Relaxed structures from a DFT study of In on Al's site near the interface of amorphous Al2O3 on amorphous InGaZnO4

They can include metastable forms and reference structures, such as a clean host or a free molecule. Learned potentials proposed many of the starting structures, and made any amorphous part.

A periodic cell (Al51Ga20In21O158Zn20), relaxed in HSE06:
270
Lattice="11 0 0 0 11 0 0 0 25.6374" pbc="T T T"
O 7.569 9.456 0.223
O 0.256 9.891 0.204
Ga 8.305 3.738 0.286
In 2.583 3.965 0.471
Zn 6.907 0.222 0.657
Zn 3.526 0.561 0.669
O 5.706 7.191 0.657
In 9.402 9.072 1.04
Ga 5.686 5.307 1.06
O 8.978 5.315 1.062
In 10.946 6.125 1.127
In 3.581 7.524 1.06
O 1.389 7.701 1.108
O 5.814 3.221 1.162
O 3.834 5.402 1.284
O 3.045 2.225 1.63
O 9.08 2.68 1.608
Zn 10.996 2.884 1.593
O 3.333 9.824 1.586
O 0.372 0.947 1.702
Zn 1.453 9.647 1.796
O 0.909 4.485 2.171
O 5.82 0.298 2.338
O 9.655 7.53 2.511
O 8.795 10.563 2.483
Ga 5.811 2.12 2.562
O 6.39 5.574 2.848
Zn 8.444 5.801 2.908
Ga 10.36 0.299 3.073
O 4.301 7.72 3.065
Ga 2.856 2.046 3.429
Zn 8.857 2.878 3.508
O 0.409 9.735 3.47
In 4.262 9.901 3.464
O 1.084 6.737 3.709
O 7.16 2.086 3.82
O 4.611 2.694 3.877
Ga 1.362 4.898 3.949
Ga 10.753 7.985 3.93
Zn 5.009 4.699 3.969
O 2.908 0.383 4.144
In 7.374 10.928 4.13
O 1.646 3.039 4.336
O 9.315 4.569 4.254
Zn 2.9 7.14 4.273
In 6.024 7.355 4.268
O 6.015 9.413 4.422
O 10.116 1.471 4.474
O 3.225 5.202 4.553
O 7.897 6.941 5.002
Zn 1.592 10.205 5.023
O 2.971 8.87 5.105
Ga 5.745 2.447 5.489
O 6.189 4.258 5.532
O 8.744 10.11 5.506
Zn 0.141 2.977 5.625
O 10.63 8.152 5.719
O 6.604 0.919 5.946
O 0.873 4.943 5.888
In 8.273 5.057 5.945
O 5.051 6.886 6.102
In 2.81 4.085 6.361
In 9.77 0.569 6.491
O 4.181 2.387 6.574
In 8.66 8.269 6.554
Zn 0.31 6.598 6.701
O 0.806 10.774 6.715
In 3.899 8.383 6.901
O 9.772 2.637 7.036
Zn 2.79 0.987 7.068
O 1.531 2.544 7.12
O 9.418 6.367 7.35
O 4.152 10.484 7.28
Zn 5.649 5.441 7.353
O 1.75 7.771 7.591
In 6.405 10.9 7.694
O 7.488 4.486 7.781
O 7.078 8.882 7.797
Ga 0.83 9.368 7.928
O 3.996 4.55 8.005
O 8.468 0.493 8.182
In 8.127 2.631 8.532
Ga 4.452 2.773 8.526
O 6.127 1.985 8.652
In 0.271 3.03 8.713
O 10.157 9.141 8.681
Zn 8.592 5.595 9.002
O 4.229 8.419 8.978
O 3.336 1.27 9.129
O 5.952 6.147 9.23
Ga 3.921 10.32 9.182
O 2.013 9.841 9.347
Zn 2.337 7.715 9.546
O 10.981 1.172 9.591
O 9.534 3.881 9.627
In 6.322 8.185 9.608
O 5.71 10.542 9.753
In 9.366 0.027 10.039
O 1.657 3.885 9.969
Zn 1.673 0.551 10.154
O 8.402 7.085 10.248
Ga 10.019 7.991 10.171
Ga 4.751 5.332 10.329
O 4.563 3.467 10.361
O 0.564 7.054 10.366
Zn 6.168 1.367 10.587
O 8.145 1.664 10.618
O 3.265 6.484 10.722
Ga 2.896 3.006 11.092
O 9.743 9.46 11.347
In 1.352 5.437 11.427
O 2.181 1.455 11.738
In 9.341 3.078 11.674
O 5.975 8.472 11.668
O 3.502 9.411 11.892
O 5.443 5.933 12.016
Zn 7.496 6.398 12.007
Ga 4.333 7.584 11.961
O 5.409 1.208 12.335
O 2.811 4.261 12.4
O 10.897 4.296 12.381
O 8.087 4.577 12.412
Zn 5.282 10.245 12.417
O 10.174 1.335 12.784
Ga 1.006 1.287 13.128
Ga 9.817 8.962 13.135
Zn 4.235 4.987 13.347
O 8.35 7.768 13.272
O 0.546 8.23 13.287
Ga 2.34 9.105 13.29
O 3.305 7.339 13.485
Ga 5.967 2.134 13.789
O 1.491 10.709 13.909
O 7.799 2.293 13.962
O 5.847 3.977 14.118
Al 0.193 4.087 14.104
Al 7.934 4.122 14.098
O 6.347 10.106 14.163
O 1.036 2.58 14.384
Ga 7.093 8.453 14.404
O 1.337 5.351 14.456
O 9.475 9.913 14.671
In 9.299 1.068 14.8
O 9.59 3.946 14.883
In 0.677 7.175 15.049
O 7.513 5.56 15.106
O 3.111 9.194 15.083
O 5.673 7.495 15.241
O 4.074 5.624 15.261
Al 3.788 7.488 15.29
O 5.341 1.451 15.422
Al 5.782 5.287 15.515
Al 1.945 10.388 15.645
Al 6.2 10.919 15.739
O 3.037 3.33 15.897
Al 2.424 5.015 16.017
O 9.974 7.302 16.09
Al 1.371 2.461 16.176
O 2.277 6.942 16.244
O 7.856 8.345 16.207
O 7.86 0.246 16.286
O 2.216 0.931 16.333
Al 9.655 9.071 16.332
O 0.48 9.555 16.324
O 10.486 1.817 16.396
Al 8.42 6.472 16.376
Al 4.537 2.692 16.496
O 0.647 4.14 16.564
Al 9.835 3.518 16.742
O 5.699 4.042 16.825
O 5.476 9.771 16.826
Al 6.183 8.046 17.037
O 8.018 2.758 17.25
O 8.917 5.025 17.298
O 6.827 6.327 17.426
O 4.278 7.671 17.435
Al 7.241 4.279 17.683
O 2.69 10.091 17.708
Al 7.889 1.123 17.824
O 2.624 5.119 17.855
Al 4.193 9.353 17.927
O 4.261 1.827 17.976
Al 0.964 9.524 18.053
Al 2.603 0.969 18.196
O 1.502 2.422 18.156
Al 2.755 6.846 18.152
O 10.047 9.086 18.366
Al 1.153 4.252 18.471
O 10.239 3.38 18.599
O 1.332 7.907 18.566
O 6.476 0.496 18.691
O 9.31 0.774 18.797
Al 10.876 1.735 18.806
O 6.711 8.446 18.753
O 0.809 0.091 18.882
O 0.104 5.659 18.869
Al 9.451 4.956 19.219
Al 7.214 6.752 19.213
Al 10.699 7.336 19.228
O 8.952 6.788 19.305
O 7.431 4.684 19.398
Al 5.093 1.448 19.52
Al 9.468 10.243 19.644
O 4.546 9.351 19.68
Al 6.377 9.922 19.828
O 3.308 0.805 19.933
O 3.432 6.747 19.868
O 1.857 4.183 20.273
O 5.933 6.355 20.379
O 0.442 1.812 20.546
O 5.942 2.762 20.473
O 7.996 10.12 20.524
Al 4.814 7.724 20.71
Al 0.972 0.097 20.76
Al 6.12 4.587 20.803
O 5.565 0.319 20.926
Al 2.92 5.441 20.932
O 2.065 9.679 20.869
O 9.737 4.683 20.959
O 0.07 7.432 20.962
Al 3.741 10.402 21.001
O 10.441 10.254 21.071
Al 1.312 2.99 21.444
O 6.188 8.748 21.468
O 4.335 4.552 21.609
Al 1.644 8.095 21.74
Al 6.575 1.639 21.828
Al 0.042 5.739 21.785
O 3.616 8.198 22
O 1.817 6.235 22.075
O 8.236 2.316 22.244
Al 7.572 9.586 22.153
O 7.159 4.823 22.318
Al 8.838 4.162 22.39
O 2.671 2.409 22.495
O 0.991 0.341 22.571
O 0.453 3.96 22.612
O 3.849 10.894 22.787
Al 4.114 3.351 22.897
Al 10.586 10.159 22.874
O 6.992 0.085 23.029
O 9.038 9.04 23.004
O 5.583 2.377 23.13
O 9.8 5.907 23.098
Al 2.446 0.819 23.311
O 0.727 8.75 23.259
O 5.024 6.422 23.645
Al 4.15 7.892 23.625
Al 6.571 5.74 23.717
Al 5.344 10.818 23.741
Al 9.287 7.426 23.763
Al 8.673 1.684 23.856
O 9.965 0.496 24.169
O 9.298 3.518 24.179
O 7.584 7.137 24.19
O 5.368 9.11 24.239
Al 0.087 3.92 24.295
O 4.045 3.471 24.666
O 2.835 8.049 24.759
O 2.125 0.534 24.973
Al 5.698 2.639 25.014
Al 1.04 8.363 24.998
O 6.692 4.597 25.107
O 5.185 0.8 25.226
O 7.49 1.947 25.177
O 0.994 5.113 25.2
O 10.255 7.64 25.238
Al 6.56 8.2 25.185
O 0.54 2.555 25.308
Al 0.407 0.729 25.468

A periodic cell (Al51Ga20In21O158Zn20), relaxed in HSE06:
270
Lattice="11 0 0 0 11 0 0 0 25.6374" pbc="T T T"
O 7.576 9.463 0.211
O 0.259 9.895 0.204
Ga 8.304 3.751 0.296
In 2.582 3.958 0.481
O 5.698 7.192 0.639
Zn 6.922 0.229 0.663
Zn 3.538 0.555 0.671
In 9.405 9.072 1.038
Ga 5.682 5.308 1.062
O 8.977 5.326 1.068
In 10.949 6.129 1.144
In 3.575 7.523 1.06
O 1.387 7.706 1.104
O 5.823 3.223 1.164
O 3.831 5.401 1.28
O 3.042 2.218 1.631
O 9.08 2.684 1.606
Zn 10.993 2.877 1.605
O 3.331 9.816 1.578
O 0.373 0.943 1.707
Zn 1.451 9.647 1.805
O 0.912 4.473 2.172
O 5.807 0.293 2.324
O 9.648 7.535 2.508
O 8.787 10.567 2.466
Ga 5.806 2.114 2.562
O 6.375 5.572 2.847
Zn 8.432 5.806 2.917
Ga 10.353 0.29 3.072
O 4.285 7.71 3.063
Ga 2.839 2.033 3.431
Zn 8.85 2.868 3.511
O 0.399 9.726 3.472
In 4.252 9.888 3.463
O 1.061 6.723 3.689
O 7.159 2.066 3.81
O 4.595 2.676 3.87
Ga 10.74 7.978 3.936
Zn 4.989 4.687 3.966
Ga 1.345 4.883 3.954
O 2.887 0.359 4.122
In 7.364 10.919 4.124
O 9.301 4.563 4.248
Zn 2.878 7.123 4.261
In 6.006 7.342 4.273
O 1.631 3.02 4.352
O 6.009 9.399 4.406
O 10.11 1.461 4.468
O 3.204 5.189 4.551
O 7.885 6.925 4.991
Zn 1.585 10.19 5.029
O 2.951 8.844 5.108
Ga 5.696 2.427 5.496
O 6.162 4.23 5.516
O 8.738 10.094 5.489
Zn 0.12 2.978 5.654
O 10.615 8.136 5.725
O 6.55 0.891 5.928
O 0.849 4.937 5.877
In 8.248 5.036 5.938
O 5.035 6.865 6.101
In 2.777 4.068 6.367
In 9.761 0.559 6.475
O 4.128 2.359 6.57
In 8.639 8.254 6.552
Zn 0.275 6.575 6.713
O 0.804 10.755 6.726
In 3.862 8.34 6.911
O 9.73 2.622 7.018
Zn 2.73 0.972 7.098
O 1.483 2.558 7.164
O 9.385 6.343 7.35
O 4.112 10.442 7.283
Zn 5.626 5.418 7.355
O 1.718 7.73 7.612
In 6.35 10.867 7.674
O 7.442 4.465 7.76
O 7.05 8.857 7.79
Ga 0.817 9.34 7.939
O 3.975 4.53 7.996
O 8.426 0.46 8.136
In 8.086 2.595 8.488
Ga 4.409 2.753 8.53
O 6.086 1.956 8.637
O 10.137 9.102 8.679
In 0.24 3.057 8.783
Zn 8.546 5.555 9.002
O 4.188 8.371 8.986
O 3.302 1.236 9.109
O 5.926 6.118 9.237
Ga 3.876 10.271 9.185
O 1.977 9.808 9.37
O 10.938 1.154 9.573
O 9.438 3.826 9.612
Zn 2.287 7.622 9.57
In 6.291 8.156 9.603
O 5.667 10.5 9.743
O 1.65 3.959 9.978
In 9.342 10.956 9.964
Zn 1.636 0.543 10.137
O 8.371 7.06 10.234
Ga 9.998 7.945 10.183
Ga 4.717 5.313 10.338
O 4.525 3.447 10.36
O 0.522 6.991 10.421
Zn 6.109 1.319 10.56
O 8.089 1.551 10.597
O 3.252 6.459 10.771
Ga 2.838 3.033 11.099
O 9.701 9.435 11.319
In 1.259 5.412 11.62
O 2.163 1.449 11.705
In 9.214 2.92 11.672
O 5.979 8.435 11.675
O 3.523 9.396 11.911
O 5.453 5.902 12.024
Zn 7.503 6.394 11.997
Ga 4.322 7.558 11.973
O 10.947 3.792 12.219
O 5.411 1.179 12.336
O 8.15 4.59 12.415
Zn 5.298 10.216 12.411
O 2.825 4.218 12.466
O 10.169 1.155 12.858
Ga 1.003 1.303 13.108
Ga 9.818 9.03 13.12
Zn 4.288 4.938 13.34
O 8.382 7.773 13.269
O 0.563 8.383 13.304
Ga 2.357 9.139 13.31
O 3.31 7.327 13.508
Ga 5.998 2.111 13.766
O 0.828 5.571 13.76
O 7.834 2.276 13.889
O 1.617 10.782 13.931
Al 0.112 4.009 13.966
O 5.908 3.964 14.132
Al 7.928 4.119 14.083
O 6.361 10.08 14.169
O 1.073 2.603 14.376
Ga 7.115 8.43 14.394
O 9.465 9.908 14.697
In 9.334 1.064 14.824
O 9.581 3.89 14.878
In 0.65 7.144 14.957
O 7.558 5.573 15.1
O 3.086 9.148 15.138
O 4.102 5.592 15.281
Al 3.771 7.455 15.293
O 5.687 7.461 15.253
O 5.399 1.439 15.416
Al 5.829 5.325 15.523
Al 1.975 10.417 15.655
Al 6.238 10.899 15.737
O 3.124 3.318 15.909
Al 1.428 2.498 16.141
O 10.021 7.32 16.12
Al 2.579 4.968 16.204
O 2.225 6.784 16.156
O 7.877 8.34 16.209
O 7.886 0.267 16.294
O 2.253 0.961 16.347
Al 9.698 9.082 16.326
O 0.489 9.627 16.339
O 10.553 1.868 16.434
O 0.786 4.255 16.409
Al 8.456 6.498 16.366
Al 4.625 2.673 16.492
Al 9.873 3.558 16.71
O 5.745 4.051 16.821
O 5.496 9.754 16.821
Al 6.209 8.044 17.026
O 8.063 2.78 17.26
O 8.956 5.05 17.284
O 6.844 6.325 17.419
O 4.224 7.666 17.41
Al 7.28 4.3 17.68
O 2.72 10.126 17.719
Al 7.908 1.145 17.828
Al 4.204 9.353 17.918
O 4.309 1.841 17.979
O 2.7 5.122 17.977
O 1.553 2.491 18.132
Al 0.993 9.568 18.051
Al 2.638 1.008 18.191
Al 2.765 6.865 18.22
O 10.084 9.109 18.389
O 10.328 3.446 18.548
Al 1.178 4.277 18.536
O 1.363 7.94 18.533
O 6.5 0.503 18.686
Al 10.91 1.764 18.741
O 6.71 8.442 18.745
O 9.338 0.809 18.792
O 0.142 5.707 18.843
O 0.842 0.141 18.864
Al 9.488 4.999 19.202
Al 7.23 6.755 19.212
Al 10.719 7.382 19.21
O 8.973 6.814 19.291
O 7.466 4.708 19.394
Al 5.121 1.461 19.526
Al 9.487 10.278 19.644
O 4.561 9.361 19.674
Al 6.391 9.93 19.82
O 3.33 0.838 19.933
O 3.435 6.782 19.916
O 1.842 4.226 20.321
O 5.941 6.362 20.371
O 0.455 1.854 20.508
O 5.975 2.776 20.471
O 8.011 10.13 20.511
Al 0.987 0.141 20.746
Al 4.838 7.744 20.73
Al 6.142 4.598 20.806
O 5.585 0.329 20.92
O 9.771 4.702 20.936
O 0.11 7.452 20.943
O 2.072 9.711 20.855
Al 2.936 5.464 20.976
Al 3.752 10.422 20.995
O 10.459 10.292 21.067
Al 1.301 3.002 21.465
O 6.213 8.757 21.46
O 4.351 4.557 21.611
Al 1.663 8.13 21.745
Al 6.599 1.653 21.835
Al 0.063 5.765 21.782
O 3.63 8.247 22.006
O 1.831 6.265 22.113
Al 7.59 9.605 22.146
O 8.261 2.335 22.247
O 7.184 4.84 22.313
Al 8.873 4.194 22.386
O 2.675 2.437 22.503
O 1.001 0.39 22.554
O 0.434 3.97 22.627
O 3.861 10.923 22.779
Al 4.127 3.361 22.904
Al 10.603 10.191 22.869
O 7 0.096 23.02
O 9.055 9.059 22.993
O 5.598 2.392 23.128
O 9.794 5.934 23.066
Al 2.457 0.84 23.313
O 0.745 8.789 23.255
O 5.034 6.437 23.605
Al 4.155 7.905 23.629
Al 6.58 5.75 23.713
Al 5.353 10.831 23.739
Al 9.287 7.445 23.757
Al 8.697 1.715 23.864
O 9.982 0.515 24.165
O 9.307 3.542 24.191
O 7.587 7.152 24.186
O 5.371 9.122 24.237
Al 0.096 3.922 24.316
O 4.052 3.476 24.67
O 2.835 8.047 24.755
O 2.134 0.533 24.97
Al 5.707 2.646 25.017
Al 1.042 8.371 24.996
O 6.691 4.608 25.104
O 5.193 0.81 25.222
O 7.5 1.957 25.173
O 0.996 5.12 25.209
O 10.262 7.645 25.225
Al 6.562 8.211 25.184
O 0.555 2.556 25.317
Al 0.42 0.73 25.477

A periodic cell (Al51Ga20In21O158Zn20, charge -1, net moment 1 μB), relaxed in HSE06:
270
Lattice="11 0 0 0 11 0 0 0 25.6374" pbc="T T T"
O 7.574 9.459 0.205
O 0.264 9.893 0.187
Ga 8.301 3.748 0.289
In 2.575 3.965 0.473
O 5.699 7.187 0.635
Zn 6.929 0.228 0.675
Zn 3.535 0.561 0.679
In 9.406 9.076 1.038
Ga 5.681 5.303 1.061
O 8.972 5.327 1.053
In 10.945 6.128 1.135
In 3.576 7.527 1.062
O 1.387 7.705 1.097
O 5.812 3.221 1.154
O 3.83 5.405 1.267
O 3.046 2.228 1.627
O 9.081 2.687 1.598
Zn 10.996 2.882 1.601
O 3.331 9.817 1.575
O 0.368 0.945 1.693
Zn 1.45 9.648 1.797
O 0.919 4.485 2.156
O 5.806 0.304 2.323
O 8.783 10.58 2.449
O 9.658 7.535 2.502
Ga 5.801 2.125 2.562
O 6.386 5.567 2.835
Zn 8.44 5.812 2.913
Ga 10.35 0.299 3.067
O 4.294 7.716 3.061
Ga 2.849 2.051 3.43
Zn 8.856 2.881 3.507
O 0.401 9.736 3.461
In 4.253 9.898 3.464
O 1.083 6.738 3.686
O 7.158 2.089 3.807
O 4.603 2.697 3.875
Ga 1.358 4.9 3.945
Ga 10.75 7.983 3.932
Zn 5.01 4.704 3.978
O 2.896 0.381 4.127
In 7.367 10.933 4.126
O 9.329 4.573 4.239
O 1.626 3.041 4.318
Zn 2.895 7.141 4.28
In 6.021 7.355 4.272
O 6.013 9.412 4.405
O 10.108 1.478 4.457
O 3.222 5.204 4.552
O 7.905 6.934 4.981
Zn 1.584 10.208 5.024
O 2.969 8.874 5.104
Ga 5.733 2.452 5.494
O 6.191 4.256 5.527
O 8.748 10.109 5.479
Zn 0.134 2.991 5.621
O 10.637 8.157 5.72
O 6.577 0.911 5.931
O 0.874 4.957 5.882
In 8.286 5.05 5.942
O 5.048 6.889 6.106
In 2.807 4.112 6.38
In 9.766 0.576 6.475
In 8.651 8.273 6.541
O 4.167 2.403 6.578
Zn 0.308 6.604 6.716
O 0.813 10.787 6.721
In 3.895 8.389 6.909
O 9.758 2.658 7.022
Zn 2.773 0.995 7.068
O 1.525 2.562 7.116
O 4.144 10.494 7.292
Zn 5.659 5.453 7.359
O 9.415 6.375 7.35
O 1.752 7.775 7.599
In 6.392 10.907 7.695
O 7.476 4.499 7.782
O 7.071 8.891 7.797
Ga 0.828 9.374 7.929
O 4.005 4.565 8.027
O 8.457 0.506 8.163
In 8.119 2.641 8.524
Ga 4.446 2.778 8.528
O 6.116 1.984 8.646
In 0.257 3.046 8.703
O 10.155 9.155 8.695
Zn 8.583 5.609 8.998
O 4.224 8.428 8.994
O 3.319 1.287 9.139
O 5.96 6.161 9.243
Ga 3.909 10.331 9.193
O 2.004 9.852 9.358
O 10.949 1.216 9.645
O 9.524 3.899 9.626
Zn 2.338 7.725 9.555
In 6.325 8.203 9.617
O 5.693 10.55 9.78
In 9.347 0.013 10.015
O 1.662 3.879 9.964
Zn 1.646 0.566 10.147
Ga 10.02 7.995 10.179
Ga 4.75 5.331 10.319
O 8.403 7.088 10.264
O 4.569 3.465 10.373
O 0.569 7.06 10.375
Zn 6.163 1.381 10.588
O 8.135 1.667 10.618
O 3.267 6.48 10.727
Ga 2.896 2.995 11.088
In 1.352 5.428 11.406
O 9.752 9.463 11.362
In 9.35 3.073 11.649
O 2.182 1.445 11.745
O 5.978 8.469 11.693
O 3.499 9.401 11.903
O 5.441 5.926 12.021
Zn 7.497 6.383 11.999
Ga 4.334 7.578 11.964
O 5.405 1.208 12.345
O 2.795 4.247 12.405
O 10.899 4.29 12.377
O 8.093 4.564 12.423
Zn 5.287 10.247 12.395
O 10.171 1.346 12.814
Ga 1.005 1.282 13.129
Ga 9.814 8.954 13.136
Zn 4.223 4.981 13.333
O 8.354 7.749 13.286
O 0.547 8.223 13.302
Ga 2.336 9.096 13.294
O 3.303 7.329 13.492
Ga 5.962 2.128 13.797
O 1.489 10.703 13.916
O 7.79 2.29 14.003
O 5.825 3.967 14.117
Al 0.202 4.073 14.091
Al 7.953 4.11 14.104
O 6.351 10.105 14.166
O 1.043 2.571 14.394
Ga 7.083 8.445 14.391
O 1.338 5.335 14.473
O 9.477 9.906 14.677
In 9.304 1.061 14.806
O 9.605 3.945 14.89
O 7.509 5.535 15.119
In 0.676 7.159 15.051
O 3.106 9.185 15.093
O 5.671 7.489 15.242
O 4.07 5.615 15.266
Al 3.786 7.478 15.289
O 5.341 1.441 15.435
Al 5.773 5.257 15.5
Al 1.939 10.381 15.646
Al 6.207 10.911 15.742
O 3.039 3.32 15.911
Al 2.426 5.006 16.024
O 9.976 7.294 16.1
Al 1.373 2.454 16.184
O 7.856 8.334 16.204
O 7.866 0.236 16.296
O 2.215 0.92 16.343
O 2.276 6.935 16.252
Al 9.653 9.064 16.327
O 0.476 9.553 16.334
O 10.491 1.813 16.412
Al 8.418 6.466 16.374
Al 4.538 2.68 16.504
O 0.654 4.134 16.584
Al 9.842 3.518 16.747
O 5.697 4.033 16.831
O 5.478 9.764 16.827
Al 6.184 8.037 17.033
O 8.019 2.756 17.255
O 8.922 5.023 17.302
O 6.832 6.322 17.434
O 4.281 7.664 17.44
Al 7.243 4.279 17.681
O 2.692 10.083 17.721
Al 7.89 1.121 17.827
O 2.629 5.114 17.864
Al 4.196 9.347 17.927
O 4.259 1.817 17.986
Al 0.964 9.518 18.06
Al 2.601 0.96 18.204
O 1.506 2.416 18.167
Al 2.757 6.842 18.153
O 10.05 9.077 18.378
Al 1.155 4.248 18.475
O 10.239 3.376 18.605
O 1.333 7.901 18.57
O 6.477 0.492 18.693
O 9.31 0.771 18.803
Al 10.875 1.731 18.805
O 6.715 8.443 18.751
O 0.807 0.088 18.885
O 0.104 5.655 18.873
Al 9.451 4.95 19.222
Al 7.216 6.75 19.213
Al 10.698 7.333 19.23
O 8.952 6.782 19.316
O 7.434 4.675 19.399
Al 5.092 1.439 19.526
Al 9.471 10.239 19.649
O 4.549 9.345 19.68
Al 6.379 9.916 19.828
O 3.305 0.795 19.942
O 3.435 6.745 19.87
O 1.856 4.181 20.276
O 5.933 6.348 20.374
O 0.44 1.81 20.548
O 5.945 2.754 20.473
O 7.997 10.117 20.525
Al 4.818 7.718 20.711
Al 0.975 0.097 20.762
Al 6.121 4.58 20.8
O 5.566 0.31 20.926
Al 2.922 5.438 20.931
O 2.059 9.673 20.863
O 9.74 4.676 20.961
O 0.07 7.428 20.964
Al 3.739 10.386 21.007
O 10.442 10.258 21.076
Al 1.311 2.988 21.446
O 6.195 8.739 21.462
O 4.335 4.543 21.6
Al 1.641 8.094 21.74
Al 6.577 1.631 21.832
Al 0.043 5.736 21.787
O 3.62 8.212 21.994
O 1.821 6.237 22.074
O 8.236 2.313 22.243
Al 7.572 9.582 22.154
O 7.159 4.821 22.313
Al 8.836 4.162 22.391
O 2.674 2.408 22.49
O 0.999 0.339 22.571
O 0.46 3.964 22.613
O 3.851 10.892 22.788
Al 4.115 3.349 22.896
Al 10.588 10.161 22.879
O 6.987 0.079 23.023
O 9.039 9.04 23.001
O 5.583 2.376 23.126
O 9.795 5.909 23.091
Al 2.452 0.822 23.314
O 0.728 8.751 23.254
O 5.019 6.416 23.608
Al 4.15 7.889 23.621
Al 6.567 5.739 23.711
Al 5.345 10.815 23.747
Al 9.284 7.426 23.763
Al 8.681 1.694 23.86
O 9.969 0.501 24.16
O 9.3 3.521 24.171
O 7.578 7.139 24.179
O 5.369 9.105 24.231
Al 0.087 3.924 24.297
O 4.042 3.47 24.661
O 2.834 8.043 24.748
O 2.134 0.544 24.974
Al 5.697 2.636 25.013
Al 1.04 8.361 24.995
O 6.689 4.597 25.096
O 5.186 0.801 25.222
O 7.491 1.948 25.171
O 0.99 5.122 25.193
O 10.254 7.642 25.23
Al 6.563 8.203 25.183
O 0.539 2.558 25.303
Al 0.415 0.732 25.469
